Relaxed structures: P63/m Si3N4(10-10) on P42/ncm AuI(001)

4 cells of Si3N4(10-10) on 5 of AuI(001), with [0001] along [110]; the film is strained by +4.2% and −0.5% in the plane and −0.9% along its normal. The learned potential PET-MAD placed the film on the substrate, for up to three pairs of terminations. DFT then relaxed up to 6 Å on each side of the interface, with the rest of the substrate held and the rest of the film rigid, and the same atoms of each slab alone.

The interface (30 Au, 30 I, 96 N and 72 Si atoms), relaxed in r2SCAN+rVV10:
228
Lattice="4.2777 4.2777 0 -12.8331 8.5554 0 0 0 51.84" pbc="T T F"
I 0 2.143 6.556
I -8.555 6.42 6.556
I -4.277 6.42 6.556
I 0 6.42 6.556
I -8.555 10.698 6.556
Au 1.066 1.072 8.72
Au -1.066 3.21 8.721
Au 3.212 3.21 8.721
Au -7.489 5.35 8.72
Au -3.212 5.35 8.72
Au 1.066 5.35 8.72
Au -9.621 7.488 8.721
Au -5.343 7.488 8.721
Au -1.066 7.488 8.721
Au -7.489 9.627 8.72
I -6.417 4.278 10.881
I -2.139 4.278 10.881
I 2.139 4.278 10.881
I -10.694 8.555 10.881
I -6.417 8.555 10.881
I 0 2.139 13.588
I -8.555 6.417 13.588
I -4.278 6.417 13.588
I 0 6.417 13.588
I -8.555 10.694 13.588
Au -1.069 1.069 15.734
Au -3.208 3.208 15.734
Au 1.069 3.208 15.734
Au -5.347 5.347 15.734
Au -1.069 5.347 15.734
Au -7.486 7.486 15.734
Au -3.208 7.486 15.734
Au -9.625 9.625 15.734
Au -5.347 9.625 15.734
Au -7.486 11.764 15.734
I -6.417 4.278 17.881
I -2.139 4.278 17.881
I 2.139 4.278 17.881
I -10.694 8.555 17.881
I -6.417 8.555 17.881
I 0.007 6.394 20.518
I 0.008 2.163 20.619
I -8.54 6.404 20.644
I -4.336 6.436 20.628
I -8.542 10.678 20.682
Au -1.152 3.189 22.747
Au -3.289 5.268 22.733
Au 1.029 5.356 22.711
Au -1.12 7.385 22.674
Au -11.744 9.594 22.738
Au 3.205 3.291 22.766
Au -7.535 5.243 22.784
Au -5.404 7.4 22.838
Au -9.641 7.493 22.77
Au -7.392 9.584 22.774
I -2.322 4.132 24.899
I 1.775 4.064 24.888
I -2.226 8.302 24.86
I -10.854 8.413 24.908
I -6.607 8.305 25.015
Si 2 4.812 27.68
Si -5.515 8.035 27.69
N -0.663 1.01 27.843
N -3.971 4.377 27.797
N -5.974 6.411 27.831
N -1.851 6.503 27.792
N -3.893 8.499 27.821
N -9.355 9.681 27.819
N -7.147 11.881 27.827
N 1.515 3.202 27.893
N 0.883 5.923 28.183
N -1.188 3.71 28.348
N -6.606 9.129 28.279
Si 0.009 2.513 28.381
Si -7.475 5.72 28.356
N -8.67 6.916 28.37
Si -2.953 3.35 28.559
Si -0.826 5.479 28.551
Si -8.319 8.681 28.592
Si -6.151 10.837 28.596
Si -4.857 5.356 28.73
Si -2.835 7.379 28.73
Si -12.443 8.453 28.756
Si -10.202 10.686 28.762
N 1.102 1.411 29.645
N -6.384 4.624 29.613
N -3.998 6.521 29.758
N -9.325 11.855 29.77
N -3.116 3.48 30.304
N -0.958 5.639 30.299
N -8.462 8.846 30.33
N -6.322 10.981 30.331
Si -2.093 4.616 31.174
Si 0.048 6.751 31.187
Si -9.578 7.822 31.197
Si -7.446 9.967 31.202
Si -6.377 4.621 31.447
Si 1.107 1.413 31.463
Si 3.292 3.51 31.47
Si -4.196 6.718 31.462
N -0.524 0.896 31.887
N 1.626 3.046 31.883
N -5.863 6.251 31.876
N -3.73 8.385 31.877
N -1.101 3.622 32.19
N -3.085 5.609 32.193
N 1.025 5.773 32.219
N -8.592 6.835 32.212
N -0.972 7.773 32.152
N -10.597 8.843 32.159
N -6.455 8.975 32.213
N -8.438 10.961 32.207
Si -1.627 2.007 32.642
Si 0.512 4.146 32.642
Si -6.974 7.355 32.642
Si -4.835 9.493 32.642
Si -2.939 5.467 33.905
Si -0.8 7.606 33.905
Si -10.425 8.675 33.905
Si -8.286 10.814 33.905
N -1.484 1.869 34.359
N -3.46 3.851 34.392
N 0.655 4.007 34.359
N -1.321 5.99 34.392
N -6.831 7.216 34.359
N -8.807 9.198 34.392
N -4.692 9.355 34.359
N -6.668 11.337 34.392
N -6.202 4.454 34.596
N -4.064 6.592 34.596
N -11.55 9.801 34.596
N -9.411 11.94 34.596
Si -0.356 0.745 35.031
Si 1.783 2.884 35.031
Si -5.703 6.092 35.031
Si -3.564 8.231 35.031
Si -2.461 2.848 35.396
Si -0.322 4.987 35.396
Si -7.808 8.195 35.396
Si -5.669 10.334 35.396
N -1.411 3.937 36.309
N 0.727 6.076 36.309
N -8.897 7.146 36.309
N -6.759 9.285 36.309
N -0.477 0.86 36.756
N 1.662 2.999 36.756
N -5.824 6.207 36.756
N -3.686 8.346 36.756
Si 0.569 1.952 37.669
Si 2.708 4.091 37.669
Si -6.916 5.161 37.669
Si -4.778 7.3 37.669
Si -1.535 4.056 38.033
Si 0.604 6.195 38.033
Si -9.021 7.264 38.033
Si -6.882 9.403 38.033
N -3.176 3.559 38.464
N -1.037 5.698 38.464
N -8.523 8.906 38.464
N -6.385 11.045 38.464
N -0.407 2.933 38.706
N -5.917 4.159 38.675
N 1.732 5.072 38.706
N -7.893 6.141 38.706
N -3.778 6.298 38.675
N -5.754 8.28 38.706
N -11.264 9.506 38.675
N -9.125 11.645 38.675
Si -4.3 4.681 39.16
Si -2.162 6.82 39.16
Si -11.786 7.889 39.16
Si -9.648 10.028 39.16
Si -0.266 2.794 40.423
Si 1.873 4.933 40.423
Si -7.752 6.002 40.423
Si -5.613 8.141 40.423
N -0.786 1.175 40.835
N 1.353 3.314 40.835
N -6.133 6.522 40.835
N -3.994 8.661 40.835
N -4.125 4.512 40.889
N -1.986 6.651 40.889
N -9.472 9.859 40.889
N -7.333 11.998 40.889
N -1.361 3.887 41.233
N 0.778 6.026 41.233
N -8.847 7.096 41.233
N -6.708 9.235 41.233
Si -3.019 3.405 41.636
Si -0.88 5.544 41.636
Si -8.366 8.752 41.636
Si -6.227 10.891 41.636
Si -5.146 5.534 41.838
Si -3.007 7.673 41.838
Si -12.632 8.742 41.838
Si -10.493 10.881 41.838
N 1.221 1.306 42.688
N 3.36 3.444 42.688
N -6.265 4.514 42.688
N -4.126 6.653 42.688
N -3.115 3.504 43.432
N -0.976 5.643 43.432
N -8.462 8.851 43.432
N -6.323 10.99 43.432
Si 0.935 1.592 44.394
Si 3.074 3.731 44.394
Si -6.551 4.801 44.394
Si -2.442 4.97 44.393
Si -4.412 6.94 44.394
Si -0.303 7.109 44.393
Si -9.927 8.179 44.393
Si -7.789 10.318 44.393
N -0.821 1.209 44.575
N 1.318 3.348 44.575
N -6.168 6.556 44.575
N -4.029 8.695 44.575
Si -2.003 2.391 44.763
Si 0.136 4.53 44.763
Si -7.35 7.738 44.763
Si -5.211 9.877 44.763
N -5.551 3.805 45.227
N -3.412 5.944 45.227
N -10.898 9.152 45.227
N -8.759 11.291 45.227
N -1.357 3.884 45.283
N 0.782 6.023 45.283
N -8.843 7.092 45.283
N -6.704 9.231 45.283

The strained slab of P63/m Si3N4(10-10) alone (96 N and 72 Si atoms), relaxed in r2SCAN+rVV10:
168
Lattice="4.2777 4.2777 0 -12.8331 8.5554 0 0 0 30.72" pbc="T T F"
N -0.534 0.911 6.604
N 1.605 3.05 6.604
N -5.882 6.258 6.604
N -3.743 8.397 6.604
N -3.83 4.208 6.662
N -1.691 6.347 6.662
N -9.177 9.555 6.662
N -7.038 11.694 6.662
Si 0.1 2.416 7.1
Si 2.239 4.555 7.1
Si -7.386 5.624 7.1
Si -5.247 7.763 7.1
N -1.075 3.591 7.315
N 1.064 5.73 7.315
N -8.561 6.799 7.315
N -6.422 8.938 7.315
Si -2.834 3.211 7.485
Si -4.797 5.174 7.505
Si -0.695 5.349 7.486
Si -2.658 7.312 7.505
Si -12.283 8.382 7.505
Si -8.18 8.557 7.485
Si -10.144 10.521 7.505
Si -6.042 10.696 7.485
N 1.23 1.286 8.459
N 3.368 3.425 8.459
N -6.257 4.495 8.459
N -4.118 6.633 8.459
N -3.114 3.49 9.2
N -0.975 5.628 9.2
N -8.461 8.837 9.2
N -6.322 10.976 9.2
Si -2.093 4.608 10.05
Si 0.046 6.747 10.05
Si -9.579 7.817 10.049
Si -7.44 9.955 10.05
Si 1.129 1.386 10.253
Si 3.268 3.525 10.253
Si -6.357 4.595 10.253
Si -4.218 6.734 10.253
N -0.53 0.906 10.661
N 1.609 3.045 10.661
N -5.877 6.253 10.661
N -3.738 8.392 10.661
N -3.113 5.63 11.006
N -0.974 7.769 11.006
N -10.598 8.838 11.006
N -8.46 10.977 11.006
N -1.108 3.622 11.062
N 1.031 5.761 11.062
N -8.594 6.831 11.062
N -6.456 8.969 11.062
Si -1.627 2.001 11.469
Si 0.512 4.14 11.469
Si -6.974 7.349 11.469
Si -4.836 9.487 11.469
Si -2.94 5.461 12.732
Si -0.801 7.6 12.732
Si -10.426 8.67 12.732
Si -8.287 10.808 12.732
N -1.484 1.863 13.186
N -3.46 3.845 13.219
N 0.655 4.001 13.186
N -1.321 5.984 13.219
N -6.832 7.21 13.186
N -8.807 9.192 13.219
N -4.693 9.349 13.186
N -6.669 11.331 13.219
N -6.203 4.448 13.423
N -4.064 6.586 13.423
N -11.55 9.795 13.423
N -9.411 11.934 13.423
Si -0.357 0.739 13.857
Si 1.782 2.878 13.857
Si -5.704 6.086 13.857
Si -3.565 8.225 13.857
Si -2.461 2.842 14.223
Si -0.322 4.981 14.223
Si -7.809 8.189 14.223
Si -5.67 10.328 14.223
N -1.412 3.931 15.135
N 0.727 6.07 15.135
N -8.898 7.14 15.135
N -6.759 9.279 15.135
N -0.478 0.854 15.582
N 1.661 2.993 15.582
N -5.825 6.201 15.582
N -3.686 8.34 15.582
Si 0.569 1.946 16.496
Si 2.708 4.085 16.496
Si -6.917 5.155 16.496
Si -4.778 7.294 16.496
Si -1.535 4.05 16.86
Si 0.603 6.189 16.86
Si -9.021 7.258 16.86
Si -6.883 9.397 16.86
N -3.177 3.553 17.29
N -1.038 5.692 17.29
N -8.524 8.9 17.29
N -6.385 11.039 17.29
N -0.407 2.927 17.532
N -5.917 4.153 17.502
N 1.732 5.066 17.532
N -7.893 6.136 17.532
N -3.779 6.292 17.502
N -5.754 8.274 17.532
N -11.265 9.5 17.502
N -9.126 11.639 17.502
Si -4.301 4.675 17.987
Si -2.162 6.814 17.987
Si -11.787 7.883 17.987
Si -9.648 10.022 17.987
Si -0.266 2.788 19.25
Si 1.873 4.927 19.25
Si -7.752 5.996 19.25
Si -5.613 8.135 19.25
N -0.786 1.169 19.662
N 1.353 3.308 19.662
N -4.125 4.506 19.716
N -6.133 6.516 19.662
N -1.986 6.645 19.716
N -3.994 8.655 19.662
N -9.472 9.853 19.716
N -7.333 11.992 19.716
N -1.362 3.881 20.059
N 0.777 6.02 20.059
N -8.848 7.09 20.059
N -6.709 9.229 20.059
Si -3.019 3.399 20.462
Si -0.88 5.538 20.462
Si -8.366 8.746 20.462
Si -6.228 10.885 20.462
Si -5.147 5.528 20.665
Si -3.008 7.667 20.665
Si -12.633 8.736 20.665
Si -10.494 10.875 20.665
N 1.221 1.3 21.514
N 3.36 3.438 21.514
N -6.265 4.508 21.514
N -4.126 6.647 21.514
N -3.116 3.498 22.259
N -0.977 5.637 22.259
N -8.463 8.845 22.259
N -6.324 10.984 22.259
Si 0.934 1.586 23.221
Si 3.073 3.725 23.221
Si -6.552 4.795 23.221
Si -2.442 4.964 23.22
Si -4.413 6.934 23.221
Si -0.303 7.103 23.22
Si -9.928 8.173 23.22
Si -7.789 10.312 23.22
N -0.822 1.203 23.401
N 1.317 3.342 23.401
N -6.169 6.55 23.401
N -4.03 8.689 23.401
Si -2.003 2.385 23.589
Si 0.135 4.524 23.589
Si -7.351 7.732 23.589
Si -5.212 9.871 23.589
N -5.551 3.799 24.054
N -1.357 3.878 24.11
N -3.413 5.938 24.054
N 0.781 6.017 24.11
N -8.844 7.086 24.11
N -10.899 9.146 24.054
N -6.705 9.225 24.11
N -8.76 11.285 24.054
